Relaxed structures from a DFT study of S on Ru's site at the prismatic ⟨a⟩ edge dislocation in Ru (P63/mmc)

They can include metastable forms and reference structures, such as a clean host or a free molecule. Learned potentials proposed many of the starting structures, and made any amorphous part.

The defect in the dipole's cell (Ru647S), relaxed in PBEsol with the first 422 atoms held:
648
Lattice="36.5623 0 0 1.2785 27.9945 0 0 0 8.4954" pbc="T T T"
Ru 24.765 1.202 0.001
Ru 27.54 1.221 0.001
Ru 21.99 1.262 0.001
Ru 30.333 1.317 0.001
Ru 19.19 1.385 0.001
Ru 33.139 1.44 0.001
Ru 16.396 1.511 0.001
Ru 13.59 1.647 0.001
Ru 10.767 1.772 0.001
Ru 26.142 3.534 0.001
Ru 20.654 3.629 0.001
Ru 23.401 3.554 0.001
Ru 28.887 3.576 0.001
Ru 17.89 3.741 0.001
Ru 31.65 3.666 0.001
Ru 34.426 3.784 0.001
Ru 0.657 3.914 0.001
Ru 15.121 3.865 0.001
Ru 12.313 3.998 0.001
Ru 3.474 4.056 0.001
Ru 9.509 4.143 0.001
Ru 6.395 4.243 0.001
Ru 22.066 5.915 0.001
Ru 24.777 5.869 0.001
Ru 27.488 5.876 0.001
Ru 30.207 5.932 0.001
Ru 19.352 6 0.001
Ru 32.933 6.026 0.001
Ru 16.627 6.112 0.001
Ru 35.669 6.143 0.001
Ru 13.882 6.231 0.001
Ru 1.887 6.271 0.001
Ru 4.671 6.44 0
Ru 8.126 6.424 0.002
Ru 11.076 6.373 0.001
Ru 23.445 8.224 0.001
Ru 26.122 8.202 0.002
Ru 28.802 8.229 0.001
Ru 20.774 8.295 0.001
Ru 31.477 8.304 0.001
Ru 18.115 8.397 0.001
Ru 34.137 8.417 0.001
Ru 15.479 8.521 0.001
Ru 36.764 8.554 0.001
Ru 2.775 8.739 0.001
Ru 12.884 8.674 0.001
Ru 5.314 8.927 0
Ru 10.343 8.872 0.001
Ru 7.816 8.973 0
Ru 24.787 10.545 0.002
Ru 27.44 10.544 0.001
Ru 22.142 10.601 0.001
Ru 30.089 10.6 0.002
Ru 19.509 10.702 0.001
Ru 32.725 10.705 0.001
Ru 16.89 10.828 0.001
Ru 35.343 10.842 0.001
Ru 1.378 11.002 0.001
Ru 14.286 10.968 0.001
Ru 11.699 11.111 0
Ru 23.478 12.915 0.002
Ru 26.106 12.871 0.002
Ru 28.738 12.902 0.002
Ru 20.863 13.015 0.002
Ru 31.356 13.002 0.001
Ru 18.256 13.143 0.001
Ru 33.964 13.14 0.001
Ru 15.657 13.281 0.001
Ru 24.801 15.219 0.002
Ru 27.408 15.195 0.002
Ru 22.201 15.318 0.001
Ru 30.01 15.296 0.002
Ru 32.605 15.429 0.001
Ru 19.609 15.453 0.001
Ru 17.01 15.596 0.001
Ru 26.113 17.502 0.002
Ru 23.556 17.621 0.002
Ru 28.656 17.57 0.002
Ru 31.23 17.734 0.002
Ru 20.979 17.776 0.001
Ru 18.384 17.911 0.001
Ru 24.909 19.923 0.001
Ru 22.401 20.035 0.002
Ru 27.337 19.977 0.003
Ru 29.827 19.96 0.001
Ru 19.825 20.2 0.001
Ru 17.189 20.329 0.001
Ru 24.338 22.386 0.001
Ru 27.632 22.355 0.001
Ru 30.596 22.431 0.001
Ru 21.509 22.469 0.001
Ru 18.721 22.591 0.001
Ru 26.011 24.479 0.002
Ru 28.972 24.601 0.001
Ru 23.066 24.681 0.001
Ru 20.261 24.809 0.001
Ru 31.834 24.757 0.001
Ru 17.467 24.945 0.001
Ru 24.633 26.893 0.001
Ru 27.444 26.863 0.001
Ru 21.782 27.03 0.001
Ru 30.282 26.962 0.001
Ru 33.114 27.098 0.001
Ru 18.981 27.157 0.001
Ru 16.175 27.292 0.001
Ru 26.152 0.435 2.125
Ru 23.372 0.461 2.125
Ru 28.958 0.516 2.125
Ru 20.559 0.578 2.125
Ru 31.766 0.639 2.125
Ru 17.763 0.703 2.125
Ru 14.957 0.839 2.125
Ru 12.157 0.965 2.125
Ru 22.014 2.82 2.125
Ru 24.768 2.768 2.125
Ru 27.522 2.782 2.125
Ru 19.245 2.928 2.125
Ru 30.288 2.863 2.125
Ru 16.472 3.05 2.125
Ru 33.07 2.978 2.125
Ru 35.86 3.106 2.125
Ru 2.108 3.243 2.125
Ru 13.678 3.187 2.125
Ru 10.872 3.315 2.124
Ru 7.934 3.515 2.124
Ru 23.413 5.112 2.125
Ru 26.134 5.093 2.125
Ru 28.861 5.13 2.125
Ru 20.689 5.183 2.125
Ru 31.595 5.213 2.125
Ru 17.957 5.288 2.125
Ru 34.339 5.323 2.125
Ru 0.541 5.446 2.125
Ru 15.217 5.404 2.125
Ru 12.43 5.527 2.125
Ru 3.346 5.568 2.125
Ru 6.318 5.638 2.125
Ru 9.603 5.611 2.124
Ru 24.779 7.427 2.125
Ru 27.469 7.432 2.125
Ru 22.092 7.472 2.125
Ru 30.161 7.484 2.125
Ru 19.414 7.556 2.125
Ru 32.845 7.577 2.125
Ru 16.748 7.666 2.125
Ru 35.508 7.695 2.125
Ru 1.57 7.84 2.125
Ru 14.112 7.795 2.125
Ru 4.108 8.04 2.125
Ru 6.596 8.019 2.122
Ru 11.534 7.96 2.124
Ru 9.025 8.075 2.125
Ru 23.453 9.779 2.125
Ru 26.115 9.755 2.125
Ru 28.778 9.782 2.125
Ru 20.803 9.855 2.125
Ru 31.433 9.858 2.125
Ru 18.169 9.961 2.125
Ru 34.069 9.974 2.125
Ru 15.552 10.085 2.125
Ru 36.681 10.11 2.125
Ru 12.957 10.219 2.124
Ru 2.706 10.267 2.124
Ru 10.38 10.374 2.124
Ru 24.786 12.099 2.125
Ru 27.429 12.095 2.126
Ru 22.152 12.162 2.125
Ru 30.068 12.155 2.125
Ru 19.533 12.269 2.125
Ru 32.691 12.267 2.125
Ru 16.926 12.399 2.125
Ru 35.298 12.409 2.125
Ru 14.328 12.541 2.125
Ru 26.103 14.41 2.126
Ru 28.726 14.444 2.126
Ru 23.483 14.462 2.125
Ru 20.877 14.573 2.125
Ru 31.336 14.554 2.125
Ru 18.28 14.714 2.125
Ru 33.936 14.703 2.125
Ru 15.679 14.852 2.125
Ru 27.396 16.73 2.126
Ru 24.816 16.764 2.125
Ru 29.973 16.85 2.126
Ru 22.238 16.884 2.125
Ru 19.65 17.027 2.125
Ru 32.559 16.998 2.125
Ru 17.046 17.167 2.125
Ru 26.119 19.024 2.126
Ru 23.592 19.123 2.125
Ru 28.622 19.073 2.126
Ru 21.052 19.321 2.125
Ru 31.161 19.262 2.125
Ru 18.457 19.474 2.125
Ru 22.864 21.622 2.125
Ru 25.816 21.575 2.124
Ru 29.276 21.558 2.126
Ru 32.054 21.729 2.125
Ru 20.056 21.765 2.125
Ru 17.312 21.883 2.125
Ru 27.551 23.753 2.124
Ru 24.431 23.853 2.125
Ru 30.466 23.945 2.125
Ru 21.627 23.997 2.125
Ru 18.818 24.131 2.125
Ru 26.044 26.086 2.125
Ru 23.173 26.223 2.125
Ru 28.871 26.155 2.125
Ru 20.35 26.348 2.125
Ru 31.738 26.294 2.125
Ru 17.544 26.485 2.125
Ru 24.765 1.202 4.249
Ru 27.54 1.221 4.249
Ru 21.99 1.262 4.249
Ru 30.333 1.317 4.249
Ru 19.19 1.385 4.249
Ru 33.139 1.44 4.249
Ru 16.396 1.511 4.249
Ru 13.59 1.647 4.249
Ru 10.767 1.772 4.249
Ru 26.142 3.534 4.249
Ru 20.654 3.629 4.249
Ru 23.401 3.554 4.249
Ru 28.887 3.576 4.249
Ru 17.89 3.741 4.249
Ru 31.65 3.666 4.249
Ru 34.426 3.784 4.249
Ru 0.657 3.914 4.249
Ru 15.121 3.864 4.249
Ru 12.313 3.998 4.249
Ru 3.474 4.056 4.248
Ru 9.509 4.143 4.249
Ru 6.395 4.243 4.249
Ru 22.066 5.915 4.249
Ru 24.777 5.869 4.249
Ru 27.488 5.876 4.249
Ru 30.207 5.932 4.249
Ru 19.352 6 4.249
Ru 32.933 6.026 4.249
Ru 16.627 6.112 4.249
Ru 35.669 6.143 4.249
Ru 13.882 6.231 4.248
Ru 1.887 6.271 4.248
Ru 4.671 6.439 4.248
Ru 8.126 6.424 4.25
Ru 11.076 6.373 4.249
Ru 23.445 8.224 4.249
Ru 26.122 8.202 4.249
Ru 28.802 8.229 4.249
Ru 20.774 8.295 4.249
Ru 31.477 8.304 4.249
Ru 18.115 8.397 4.249
Ru 34.137 8.417 4.249
Ru 15.479 8.521 4.249
Ru 36.764 8.554 4.249
Ru 2.775 8.739 4.248
Ru 12.884 8.674 4.248
Ru 5.314 8.927 4.248
Ru 10.343 8.872 4.249
Ru 7.816 8.973 4.247
Ru 24.787 10.545 4.249
Ru 27.44 10.544 4.249
Ru 22.142 10.601 4.249
Ru 30.089 10.6 4.249
Ru 19.509 10.702 4.249
Ru 32.725 10.705 4.249
Ru 16.89 10.828 4.249
Ru 35.343 10.842 4.249
Ru 1.378 11.002 4.248
Ru 14.286 10.968 4.249
Ru 11.699 11.111 4.248
Ru 23.478 12.915 4.249
Ru 26.106 12.871 4.249
Ru 28.738 12.902 4.249
Ru 20.863 13.015 4.249
Ru 31.356 13.002 4.249
Ru 18.256 13.143 4.249
Ru 33.964 13.14 4.249
Ru 15.657 13.281 4.249
Ru 24.801 15.219 4.25
Ru 27.408 15.195 4.249
Ru 22.201 15.318 4.249
Ru 30.01 15.296 4.249
Ru 32.605 15.429 4.249
Ru 19.609 15.453 4.249
Ru 17.01 15.596 4.249
Ru 26.113 17.502 4.25
Ru 23.556 17.621 4.249
Ru 28.656 17.57 4.25
Ru 31.23 17.734 4.249
Ru 20.979 17.776 4.249
Ru 18.384 17.911 4.249
Ru 24.909 19.923 4.249
Ru 22.401 20.035 4.249
Ru 29.827 19.96 4.249
Ru 19.825 20.2 4.249
Ru 17.189 20.329 4.249
Ru 24.338 22.386 4.249
Ru 27.632 22.355 4.248
Ru 30.596 22.431 4.249
Ru 21.509 22.469 4.249
Ru 18.721 22.591 4.249
Ru 26.011 24.479 4.25
Ru 28.972 24.601 4.249
Ru 23.066 24.681 4.249
Ru 20.261 24.809 4.249
Ru 31.834 24.757 4.249
Ru 17.467 24.945 4.249
Ru 24.633 26.893 4.249
Ru 27.444 26.863 4.249
Ru 21.782 27.03 4.249
Ru 30.282 26.962 4.249
Ru 33.114 27.098 4.249
Ru 18.981 27.157 4.249
Ru 16.175 27.292 4.249
Ru 27.337 19.977 4.251
Ru 26.152 0.435 6.373
Ru 23.372 0.461 6.373
Ru 28.958 0.516 6.373
Ru 20.559 0.578 6.373
Ru 31.766 0.639 6.373
Ru 17.763 0.703 6.373
Ru 14.957 0.839 6.372
Ru 12.157 0.965 6.373
Ru 22.014 2.82 6.373
Ru 24.768 2.768 6.373
Ru 27.522 2.782 6.373
Ru 19.245 2.928 6.373
Ru 30.288 2.863 6.373
Ru 16.472 3.05 6.373
Ru 33.07 2.978 6.373
Ru 35.86 3.106 6.372
Ru 2.108 3.243 6.372
Ru 13.678 3.187 6.373
Ru 10.872 3.315 6.372
Ru 7.934 3.515 6.372
Ru 23.413 5.112 6.373
Ru 26.134 5.093 6.373
Ru 28.861 5.13 6.373
Ru 20.689 5.183 6.373
Ru 31.595 5.213 6.373
Ru 17.957 5.288 6.373
Ru 34.339 5.323 6.372
Ru 0.541 5.446 6.372
Ru 15.217 5.404 6.373
Ru 12.43 5.527 6.373
Ru 3.346 5.568 6.373
Ru 6.318 5.638 6.373
Ru 9.602 5.611 6.372
Ru 24.779 7.427 6.373
Ru 27.469 7.432 6.373
Ru 22.092 7.472 6.373
Ru 30.161 7.484 6.373
Ru 19.414 7.556 6.373
Ru 32.845 7.577 6.372
Ru 16.748 7.666 6.373
Ru 35.508 7.695 6.373
Ru 1.57 7.84 6.373
Ru 14.112 7.795 6.372
Ru 4.108 8.04 6.372
Ru 6.596 8.019 6.37
Ru 11.534 7.96 6.372
Ru 9.025 8.075 6.372
Ru 23.453 9.779 6.373
Ru 26.115 9.755 6.373
Ru 28.778 9.782 6.373
Ru 20.803 9.855 6.373
Ru 31.433 9.858 6.373
Ru 18.169 9.961 6.373
Ru 34.069 9.974 6.373
Ru 15.552 10.085 6.372
Ru 36.681 10.11 6.372
Ru 12.957 10.219 6.372
Ru 2.706 10.267 6.372
Ru 10.38 10.374 6.372
Ru 24.786 12.099 6.373
Ru 27.429 12.095 6.373
Ru 22.152 12.162 6.373
Ru 30.068 12.155 6.373
Ru 19.533 12.269 6.373
Ru 32.691 12.267 6.373
Ru 16.926 12.399 6.372
Ru 35.298 12.409 6.372
Ru 14.328 12.541 6.372
Ru 26.103 14.41 6.373
Ru 28.726 14.444 6.373
Ru 23.483 14.462 6.373
Ru 20.877 14.573 6.373
Ru 31.336 14.554 6.373
Ru 18.28 14.714 6.372
Ru 33.936 14.703 6.373
Ru 15.679 14.852 6.372
Ru 27.396 16.73 6.373
Ru 24.816 16.764 6.373
Ru 29.973 16.85 6.373
Ru 22.238 16.884 6.373
Ru 19.65 17.027 6.373
Ru 32.559 16.998 6.373
Ru 17.046 17.167 6.372
Ru 26.119 19.024 6.374
Ru 23.592 19.123 6.373
Ru 28.622 19.073 6.373
Ru 21.052 19.321 6.373
Ru 31.161 19.262 6.373
Ru 18.457 19.474 6.373
Ru 22.864 21.622 6.372
Ru 25.816 21.575 6.371
Ru 29.276 21.558 6.373
Ru 32.054 21.729 6.372
Ru 20.056 21.765 6.373
Ru 17.312 21.883 6.372
Ru 27.551 23.753 6.372
Ru 24.431 23.853 6.372
Ru 30.466 23.945 6.373
Ru 21.627 23.997 6.372
Ru 18.818 24.131 6.372
Ru 26.044 26.086 6.373
Ru 23.173 26.223 6.373
Ru 28.871 26.155 6.373
Ru 20.35 26.348 6.372
Ru 31.738 26.294 6.373
Ru 17.544 26.485 6.372
Ru 35.949 1.571 0.001
Ru 2.202 1.706 0.001
Ru 5.069 1.844 0.002
Ru 7.898 1.91 0.001
Ru 3.964 11.15 -0.001
Ru 9.12 11.232 0.001
Ru 6.54 11.267 -0.001
Ru 36.562 13.296 0
Ru 13.059 13.422 0.001
Ru 10.453 13.533 0
Ru 35.2 15.59 0
Ru 14.403 15.725 0.001
Ru 11.784 15.832 0
Ru 9.152 15.895 0.001
Ru 33.816 17.89 0
Ru 15.768 18.034 0.001
Ru 13.133 18.14 0.002
Ru 7.822 18.236 0.015
Ru 10.485 18.216 0.004
Ru 32.366 20.16 0.001
Ru 14.523 20.439 0.002
Ru 11.849 20.524 0.004
Ru 6.464 20.563 0.01
Ru 9.161 20.569 0.009
Ru 33.399 22.553 0.001
Ru 15.982 22.707 0.002
Ru 2.343 22.782 0.001
Ru 13.252 22.813 0.002
Ru 5.068 22.872 0.019
Ru 7.809 22.909 0.017
Ru 10.525 22.883 0.007
Ru 34.642 24.894 0.001
Ru 37.43 25.022 0
Ru 3.65 25.138 0.003
Ru 14.695 25.067 0.002
Ru 6.417 25.217 0.006
Ru 9.174 25.233 0.006
Ru 11.926 25.176 0.002
Ru 35.924 27.228 0.001
Ru 2.172 27.361 0.001
Ru 13.38 27.418 0.002
Ru 4.981 27.483 0.002
Ru 10.567 27.534 0.002
Ru 7.786 27.562 0.002
Ru 34.579 0.771 2.125
Ru 0.827 0.901 2.126
Ru 3.658 1.038 2.125
Ru 6.497 1.135 2.126
Ru 9.308 1.101 2.126
Ru 4.968 3.399 2.125
Ru 5.28 10.429 2.123
Ru 7.822 10.495 2.124
Ru 1.331 12.571 2.123
Ru 3.926 12.704 2.123
Ru 11.735 12.678 2.125
Ru 6.529 12.802 2.123
Ru 9.135 12.777 2.124
Ru 36.533 14.858 2.123
Ru 2.58 14.995 2.124
Ru 13.073 14.98 2.124
Ru 5.197 15.092 2.116
Ru 7.829 15.124 2.118
Ru 10.456 15.079 2.126
Ru 35.154 17.157 2.123
Ru 1.207 17.291 2.12
Ru 14.429 17.292 2.125
Ru 3.841 17.393 2.112
Ru 9.154 17.444 2.121
Ru 11.796 17.393 2.127
Ru 6.49 17.456 2.122
Ru 33.735 19.446 2.124
Ru 15.821 19.599 2.125
Ru 36.362 19.583 2.124
Ru 2.453 19.689 2.113
Ru 13.163 19.7 2.127
Ru 5.134 19.765 2.101
Ru 7.795 19.788 2.109
Ru 10.497 19.771 2.125
Ru 34.832 21.855 2.124
Ru 1.002 21.974 2.118
Ru 14.586 21.995 2.126
Ru 3.731 22.055 2.124
Ru 6.437 22.105 2.11
Ru 9.157 22.122 2.124
Ru 11.874 22.083 2.124
Ru 33.283 24.086 2.125
Ru 36.075 24.215 2.125
Ru 2.287 24.331 2.12
Ru 16.049 24.254 2.126
Ru 5.048 24.428 2.124
Ru 10.541 24.442 2.125
Ru 13.286 24.367 2.126
Ru 7.801 24.47 2.126
Ru 34.552 26.428 2.125
Ru 14.749 26.61 2.125
Ru 37.363 26.558 2.125
Ru 3.604 26.682 2.127
Ru 11.95 26.733 2.126
Ru 6.399 26.778 2.128
Ru 9.175 26.795 2.127
Ru 35.949 1.572 4.249
Ru 2.204 1.705 4.249
Ru 5.068 1.843 4.249
Ru 7.897 1.909 4.249
Ru 3.964 11.151 4.247
Ru 9.12 11.233 4.248
Ru 6.54 11.269 4.247
Ru 36.563 13.298 4.248
Ru 2.6 13.444 4.247
Ru 13.059 13.424 4.248
Ru 10.453 13.533 4.248
Ru 5.207 13.552 4.246
Ru 7.836 13.586 4.247
Ru 35.201 15.591 4.248
Ru 1.244 15.729 4.246
Ru 14.402 15.726 4.248
Ru 11.785 15.83 4.249
Ru 3.879 15.865 4.245
Ru 6.505 15.894 4.245
Ru 9.142 15.916 4.248
Ru 33.818 17.889 4.248
Ru 15.767 18.034 4.249
Ru 36.428 18.022 4.246
Ru 2.499 18.137 4.242
Ru 13.135 18.139 4.25
Ru 5.145 18.188 4.23
Ru 7.826 18.197 4.239
Ru 10.484 18.217 4.248
Ru 32.365 20.16 4.248
Ru 34.992 20.304 4.247
Ru 1.116 20.422 4.245
Ru 14.522 20.439 4.25
Ru 3.748 20.509 4.231
Ru 9.181 20.57 4.242
Ru 33.401 22.553 4.248
Ru 15.981 22.707 4.249
Ru 36.158 22.674 4.248
Ru 2.339 22.787 4.247
Ru 5.04 22.886 4.242
Ru 7.824 22.928 4.244
Ru 34.644 24.893 4.249
Ru 37.429 25.022 4.249
Ru 3.665 25.121 4.25
Ru 14.694 25.067 4.25
Ru 35.925 27.228 4.248
Ru 2.173 27.358 4.249
Ru 13.38 27.418 4.249
Ru 10.567 27.533 4.25
Ru 11.835 20.524 4.251
Ru 13.252 22.812 4.25
Ru 10.527 22.885 4.251
Ru 6.416 25.214 4.25
Ru 9.169 25.226 4.251
Ru 11.926 25.177 4.25
Ru 4.981 27.486 4.25
Ru 7.786 27.564 4.251
S 6.72 20.769 4.567
Ru 34.578 0.771 6.372
Ru 0.826 0.901 6.372
Ru 3.659 1.038 6.374
Ru 6.496 1.135 6.374
Ru 9.308 1.102 6.373
Ru 4.968 3.399 6.373
Ru 5.28 10.429 6.371
Ru 7.823 10.494 6.371
Ru 1.331 12.571 6.371
Ru 3.926 12.703 6.37
Ru 11.735 12.678 6.372
Ru 6.529 12.803 6.37
Ru 9.135 12.777 6.371
Ru 36.534 14.858 6.371
Ru 2.581 14.996 6.367
Ru 13.073 14.98 6.373
Ru 5.198 15.095 6.372
Ru 7.83 15.126 6.375
Ru 10.458 15.078 6.37
Ru 35.155 17.157 6.372
Ru 1.21 17.292 6.369
Ru 14.428 17.293 6.373
Ru 3.846 17.401 6.369
Ru 11.795 17.393 6.374
Ru 6.494 17.454 6.371
Ru 9.15 17.451 6.376
Ru 33.735 19.445 6.372
Ru 15.822 19.598 6.373
Ru 36.362 19.583 6.367
Ru 2.46 19.691 6.37
Ru 13.165 19.7 6.372
Ru 5.139 19.771 6.353
Ru 7.841 19.779 6.39
Ru 10.5 19.772 6.379
Ru 34.832 21.855 6.371
Ru 1.005 21.974 6.373
Ru 14.587 21.995 6.374
Ru 3.728 22.062 6.375
Ru 9.167 22.129 6.391
Ru 11.875 22.082 6.375
Ru 6.45 22.166 6.405
Ru 33.283 24.086 6.372
Ru 36.075 24.215 6.372
Ru 2.289 24.332 6.376
Ru 16.049 24.254 6.373
Ru 5.049 24.424 6.378
Ru 10.54 24.445 6.376
Ru 13.286 24.367 6.374
Ru 7.804 24.472 6.381
Ru 34.553 26.429 6.372
Ru 14.749 26.61 6.373
Ru 37.363 26.559 6.372
Ru 3.603 26.684 6.372
Ru 11.95 26.734 6.374
Ru 6.398 26.777 6.375
Ru 9.176 26.798 6.374
Ru 2.6 13.445 8.494
Ru 5.209 13.551 8.493
Ru 7.834 13.585 8.494
Ru 1.245 15.73 8.493
Ru 3.868 15.841 8.492
Ru 6.505 15.903 8.494
Ru 36.429 18.025 8.493
Ru 2.503 18.139 8.491
Ru 5.16 18.22 8.484
Ru 34.991 20.303 8.494
Ru 1.09 20.423 8.493
Ru 3.781 20.512 8.483
Ru 36.158 22.677 8.494

The defect in the perfect supercell (Ru255S), relaxed in PBEsol with the first 30 atoms held:
256
Lattice="21.528 0 0 10.764 18.6438 0 0 0 8.4954" pbc="T T T"
Ru 10.762 6.214 0
Ru 9.417 8.544 0
Ru 12.108 8.544 0
Ru 26.908 10.874 0
Ru 20.181 13.205 0
Ru 22.872 13.205 0
Ru 21.526 15.535 0
Ru 10.766 7.769 2.124
Ru 6.729 10.1 2.124
Ru 18.839 12.43 2.124
Ru 21.53 12.43 2.124
Ru 24.221 12.43 2.124
Ru 20.184 14.761 2.124
Ru 22.875 14.761 2.124
Ru 21.53 17.091 2.124
Ru 10.762 6.214 4.248
Ru 9.417 8.544 4.248
Ru 12.108 8.544 4.248
Ru 26.908 10.874 4.248
Ru 20.181 13.205 4.248
Ru 22.872 13.205 4.248
Ru 21.526 15.535 4.248
Ru 10.766 7.769 6.372
Ru 6.729 10.1 6.372
Ru 18.839 12.43 6.372
Ru 21.53 12.43 6.372
Ru 24.221 12.43 6.372
Ru 20.184 14.761 6.372
Ru 22.875 14.761 6.372
Ru 21.53 17.091 6.372
Ru 5.358 1.551 0.001
Ru 8.072 1.553 0.001
Ru 10.762 1.552 0
Ru 13.451 1.553 0
Ru 16.169 1.552 -0.001
Ru 4.038 3.885 0.001
Ru 6.728 3.881 0.001
Ru 9.415 3.883 0
Ru 12.109 3.882 0
Ru 14.796 3.881 0
Ru 17.484 3.885 -0.001
Ru 5.38 6.216 0.001
Ru 8.07 6.213 0.001
Ru 13.454 6.213 0
Ru 16.144 6.216 0.001
Ru 18.847 6.194 0
Ru 21.527 6.215 0.001
Ru 24.205 6.195 0.001
Ru 6.725 8.543 0
Ru 14.799 8.542 0
Ru 17.489 8.545 0
Ru 20.18 8.546 0.001
Ru 22.872 8.546 0.001
Ru 25.564 8.544 0.001
Ru 8.071 10.875 0
Ru 10.762 10.876 0
Ru 13.452 10.876 0
Ru 16.144 10.874 0
Ru 18.836 10.873 0
Ru 21.526 10.873 0
Ru 24.216 10.873 0
Ru 9.414 13.204 0
Ru 12.11 13.204 0.001
Ru 14.799 13.204 0
Ru 17.489 13.206 0
Ru 25.563 13.207 -0.001
Ru 28.253 13.203 0
Ru 16.146 15.534 0.001
Ru 18.833 15.536 0
Ru 24.218 15.536 0
Ru 26.906 15.534 0
Ru 13.442 15.556 0
Ru 29.611 15.557 -0.001
Ru 14.8 17.866 0.001
Ru 17.492 17.865 0.001
Ru 20.179 17.866 0
Ru 22.874 17.866 -0.001
Ru 25.56 17.864 0
S 21.581 1.587 0.421
Ru 1.381 0.759 2.145
Ru 4.042 0.777 2.13
Ru 6.732 0.779 2.122
Ru 9.42 0.778 2.123
Ru 12.112 0.778 2.124
Ru 14.8 0.78 2.121
Ru 17.493 0.777 2.126
Ru 20.163 0.765 2.127
Ru 2.697 3.111 2.131
Ru 5.385 3.109 2.128
Ru 8.076 3.109 2.124
Ru 10.766 3.109 2.124
Ru 13.456 3.108 2.124
Ru 16.147 3.109 2.127
Ru 18.836 3.111 2.127
Ru 21.53 3.148 2.146
Ru 4.04 5.439 2.128
Ru 6.729 5.439 2.124
Ru 9.421 5.439 2.124
Ru 12.111 5.439 2.124
Ru 14.802 5.439 2.124
Ru 17.492 5.439 2.127
Ru 20.183 5.441 2.129
Ru 22.876 5.443 2.13
Ru 5.385 7.77 2.124
Ru 8.075 7.77 2.124
Ru 13.457 7.769 2.124
Ru 16.148 7.77 2.124
Ru 18.836 7.77 2.121
Ru 21.53 7.772 2.125
Ru 24.223 7.771 2.122
Ru 9.42 10.099 2.124
Ru 12.111 10.1 2.124
Ru 14.802 10.099 2.123
Ru 17.492 10.098 2.124
Ru 20.184 10.1 2.125
Ru 22.876 10.1 2.125
Ru 25.566 10.099 2.123
Ru 8.075 12.43 2.124
Ru 10.765 12.43 2.124
Ru 13.457 12.43 2.124
Ru 16.146 12.43 2.124
Ru 26.913 12.431 2.124
Ru 9.42 14.76 2.127
Ru 12.111 14.76 2.127
Ru 14.802 14.758 2.121
Ru 17.494 14.76 2.125
Ru 25.566 14.76 2.125
Ru 28.258 14.758 2.121
Ru 10.767 17.087 2.127
Ru 13.458 17.089 2.129
Ru 16.15 17.09 2.125
Ru 18.84 17.091 2.125
Ru 24.22 17.091 2.125
Ru 26.911 17.091 2.124
Ru 29.602 17.091 2.126
Ru 5.383 1.553 4.25
Ru 8.072 1.553 4.248
Ru 10.762 1.552 4.248
Ru 13.452 1.552 4.247
Ru 16.142 1.553 4.247
Ru 18.833 1.553 4.247
Ru 6.728 3.883 4.248
Ru 9.417 3.883 4.248
Ru 12.107 3.883 4.248
Ru 14.796 3.884 4.247
Ru 17.49 3.882 4.249
Ru 5.382 6.215 4.248
Ru 8.072 6.214 4.248
Ru 13.452 6.214 4.248
Ru 16.142 6.215 4.247
Ru 18.833 6.216 4.249
Ru 24.219 6.215 4.25
Ru 6.726 8.544 4.248
Ru 14.798 8.544 4.248
Ru 17.489 8.545 4.248
Ru 20.181 8.544 4.248
Ru 22.872 8.545 4.248
Ru 25.563 8.545 4.248
Ru 8.07 10.874 4.248
Ru 10.762 10.874 4.248
Ru 13.453 10.874 4.248
Ru 16.144 10.874 4.248
Ru 18.835 10.875 4.248
Ru 21.526 10.874 4.248
Ru 24.218 10.874 4.248
Ru 9.416 13.202 4.247
Ru 12.108 13.202 4.247
Ru 14.8 13.204 4.248
Ru 17.49 13.204 4.248
Ru 25.563 13.204 4.248
Ru 28.253 13.204 4.247
Ru 10.762 15.536 4.249
Ru 13.454 15.532 4.249
Ru 16.145 15.535 4.248
Ru 18.834 15.535 4.248
Ru 24.217 15.535 4.248
Ru 26.908 15.535 4.246
Ru 29.598 15.533 4.247
Ru 17.49 17.866 4.248
Ru 20.181 17.866 4.248
Ru 22.871 17.866 4.248
Ru 25.562 17.866 4.246
Ru 28.252 17.865 4.248
Ru 30.944 17.864 4.247
Ru 2.695 1.556 4.257
Ru 21.525 1.552 4.263
Ru 4.034 3.883 4.252
Ru 20.176 3.886 4.26
Ru 22.878 3.886 4.258
Ru 21.526 6.216 4.251
Ru 12.108 17.861 4.26
Ru 14.801 17.864 4.251
Ru 1.337 0.78 6.351
Ru 4.045 0.776 6.367
Ru 6.73 0.78 6.374
Ru 9.419 0.779 6.372
Ru 12.113 0.778 6.372
Ru 14.802 0.78 6.373
Ru 17.487 0.775 6.364
Ru 20.188 0.78 6.35
Ru 2.688 3.106 6.377
Ru 5.386 3.111 6.369
Ru 8.074 3.108 6.372
Ru 10.766 3.108 6.372
Ru 13.457 3.108 6.372
Ru 16.146 3.11 6.366
Ru 18.841 3.104 6.374
Ru 21.527 3.098 6.351
Ru 4.042 5.439 6.369
Ru 6.73 5.439 6.373
Ru 9.42 5.44 6.372
Ru 12.111 5.439 6.372
Ru 14.802 5.439 6.372
Ru 17.49 5.439 6.367
Ru 20.183 5.446 6.368
Ru 22.877 5.446 6.368
Ru 5.384 7.769 6.372
Ru 8.075 7.769 6.372
Ru 13.457 7.769 6.372
Ru 16.148 7.769 6.372
Ru 18.837 7.769 6.373
Ru 21.53 7.773 6.374
Ru 24.223 7.768 6.374
Ru 9.42 10.099 6.372
Ru 12.111 10.1 6.372
Ru 14.802 10.1 6.373
Ru 17.493 10.098 6.372
Ru 20.184 10.101 6.372
Ru 22.876 10.101 6.371
Ru 25.566 10.098 6.372
Ru 8.075 12.431 6.372
Ru 10.766 12.43 6.372
Ru 13.456 12.431 6.372
Ru 16.146 12.431 6.372
Ru 26.913 12.431 6.372
Ru 9.421 14.758 6.366
Ru 12.11 14.758 6.367
Ru 14.801 14.759 6.373
Ru 17.494 14.76 6.372
Ru 25.566 14.76 6.371
Ru 28.259 14.76 6.373
Ru 10.764 17.095 6.374
Ru 13.462 17.087 6.368
Ru 16.151 17.089 6.374
Ru 18.84 17.091 6.371
Ru 24.221 17.091 6.371
Ru 26.908 17.089 6.371
Ru 29.598 17.087 6.364
Ru 2.716 1.557 8.485
Ru 18.805 1.557 8.479
Ru 20.159 3.907 8.483
Ru 22.889 3.904 8.485
Ru 10.761 15.53 8.495
Ru 12.117 17.835 8.482
Ru 30.933 17.838 8.478
Ru 28.251 17.864 8.492
